Relaxed structures from a DFT study of gaseous Ta(NtBu)(NEt2)3; name: (tert-butylimido)tris(diethylamido)tantalum (TBTDET)

They can include metastable forms and fragments. An ion may have rearranged or come apart. Learned potentials proposed many of the starting structures.

The neutral form of Ta(NtBu)(NEt2)3 (16 C, 39 H, 4 N and 1 Ta atoms, singlet), relaxed in ωB97X-D3(BJ):
60
pbc="F F F"
Ta -0.086 -0.092 -0.08
C 0.763 3.729 0.505
C 1.001 2.525 1.431
C 2.505 2.371 1.712
C 0.249 2.726 2.756
N 0.521 1.333 0.781
H 1.286 3.579 -0.453
H 1.129 4.663 0.963
H -0.312 3.841 0.293
H 2.906 3.26 2.226
H 3.059 2.235 0.771
H 2.684 1.488 2.345
H 0.395 1.856 3.414
H -0.831 2.84 2.575
H 0.608 3.626 3.282
C 3.172 -0.37 -2.818
C 2.753 -0.33 -1.348
N 1.437 -0.902 -1.091
C 1.267 -2.303 -1.459
C 2.197 -3.266 -0.721
H 2.414 0.115 -3.452
H 3.311 -1.4 -3.183
H 4.128 0.159 -2.957
H 2.725 0.714 -1.006
H 3.525 -0.834 -0.735
H 1.373 -2.438 -2.553
H 0.224 -2.595 -1.237
H 3.251 -3.099 -0.991
H 1.951 -4.311 -0.969
H 2.095 -3.13 0.367
C -1.895 -0.488 3.366
C -0.708 -1.22 2.741
N -0.807 -1.36 1.293
C -1.747 -2.374 0.825
C -1.298 -3.815 1.075
H -1.772 -0.396 4.457
H -2.844 -1.016 3.181
H -1.98 0.524 2.94
H -0.591 -2.213 3.215
H 0.216 -0.666 2.964
H -2.748 -2.214 1.27
H -1.901 -2.232 -0.261
H -1.201 -4.027 2.151
H -2.03 -4.528 0.662
H -0.321 -4.007 0.607
C -2.892 1.907 0.111
C -2.406 1.618 -1.304
N -1.546 0.442 -1.357
C -1.626 -0.299 -2.611
C -1.018 0.434 -3.805
H -3.537 2.8 0.132
H -2.039 2.084 0.782
H -3.462 1.051 0.506
H -1.891 2.512 -1.707
H -3.283 1.446 -1.957
H -1.108 -1.268 -2.493
H -2.684 -0.553 -2.824
H -1.088 -0.173 -4.723
H -1.534 1.389 -3.991
H 0.044 0.652 -3.61

The cation of Ta(NtBu)(NEt2)3 (16 C, 39 H, 4 N and 1 Ta atoms, charge +1, doublet), relaxed in ωB97X-D3(BJ):
60
pbc="F F F"
Ta -0.083 -0.264 -0.145
C -0.123 3.701 0.228
C 0.852 2.66 0.799
C 2.268 2.909 0.263
C 0.844 2.714 2.333
N 0.403 1.35 0.378
H -0.148 3.652 -0.872
H 0.189 4.717 0.517
H -1.14 3.531 0.612
H 2.637 3.893 0.591
H 2.279 2.892 -0.838
H 2.963 2.139 0.632
H 1.509 1.941 2.749
H -0.173 2.55 2.72
H 1.193 3.696 2.687
C 2.635 -3.151 0.006
C 1.574 -2.627 -0.957
N 1.468 -1.161 -0.989
C 2.696 -0.471 -1.416
C 3.237 -0.935 -2.766
H 2.48 -2.741 1.017
H 3.652 -2.883 -0.317
H 2.587 -4.249 0.065
H 0.593 -3.041 -0.674
H 1.763 -3.005 -1.976
H 3.475 -0.591 -0.644
H 2.473 0.603 -1.457
H 3.624 -1.965 -2.73
H 4.07 -0.285 -3.073
H 2.464 -0.89 -3.549
C -2.457 -0.746 3.307
C -1.017 -0.802 2.807
N -0.9 -1.154 1.391
C -1.469 -2.443 0.986
C -0.864 -3.66 1.677
H -2.479 -0.384 4.346
H -2.943 -1.734 3.297
H -3.063 -0.058 2.696
H -0.437 -1.518 3.414
H -0.536 0.177 2.933
H -2.564 -2.432 1.129
H -1.338 -2.545 -0.117
H -1.109 -3.666 2.749
H -1.263 -4.589 1.241
H 0.232 -3.669 1.579
C -3.362 1.412 -0.101
C -3.049 0.225 -1.022
N -1.674 0.3 -1.494
C -1.504 0.942 -2.779
C -0.055 1.162 -3.172
H -4.402 1.333 0.247
H -3.244 2.367 -0.632
H -2.695 1.412 0.773
H -3.735 0.213 -1.884
H -3.174 -0.715 -0.464
H -2.034 0.318 -3.526
H -2.064 1.896 -2.744
H -0.005 1.651 -4.155
H 0.456 1.808 -2.442
H 0.485 0.207 -3.238

The anion of Ta(NtBu)(NEt2)3 (16 C, 39 H, 4 N and 1 Ta atoms, charge -1, doublet), relaxed in ωB97X-D3(BJ):
60
pbc="F F F"
Ta -0.046 -0.086 0.12
C -0.222 4.01 0.029
C 0.911 3.002 0.304
C 1.987 3.134 -0.791
C 1.547 3.33 1.67
N 0.387 1.674 0.334
H -0.696 3.791 -0.941
H 0.144 5.054 0.017
H -0.997 3.913 0.807
H 2.423 4.15 -0.827
H 1.551 2.906 -1.777
H 2.796 2.408 -0.605
H 2.359 2.615 1.884
H 0.791 3.23 2.465
H 1.96 4.356 1.701
C 2.893 -0.601 -2.364
C 2.44 -1.382 -1.123
N 0.997 -1.505 -1.014
C 0.453 -2.583 -1.822
C 0.672 -3.986 -1.236
H 2.485 0.421 -2.324
H 2.527 -1.074 -3.29
H 3.995 -0.537 -2.429
H 2.817 -0.858 -0.227
H 2.937 -2.377 -1.123
H 0.867 -2.57 -2.855
H -0.631 -2.415 -1.922
H 1.741 -4.202 -1.078
H 0.269 -4.764 -1.91
H 0.167 -4.081 -0.263
C -1.265 0.5 3.717
C 0.042 -0.152 3.252
N -0.089 -0.877 2.002
C -0.541 -2.249 2.135
C 0.582 -3.218 2.521
H -1.137 1.018 4.684
H -2.068 -0.248 3.834
H -1.591 1.235 2.963
H 0.421 -0.822 4.052
H 0.799 0.636 3.121
H -1.375 -2.333 2.865
H -0.97 -2.578 1.17
H 1.027 -2.943 3.491
H 0.216 -4.257 2.597
H 1.375 -3.177 1.758
C -3.467 -0.589 0.363
C -2.982 0.159 -0.877
N -1.633 -0.221 -1.256
C -1.379 0.028 -2.664
C -1.367 1.509 -3.068
H -4.492 -0.284 0.64
H -2.803 -0.386 1.218
H -3.458 -1.677 0.183
H -3.079 1.252 -0.686
H -3.681 -0.064 -1.714
H -0.397 -0.4 -2.919
H -2.13 -0.504 -3.295
H -1.123 1.628 -4.139
H -2.344 1.99 -2.89
H -0.616 2.048 -2.47
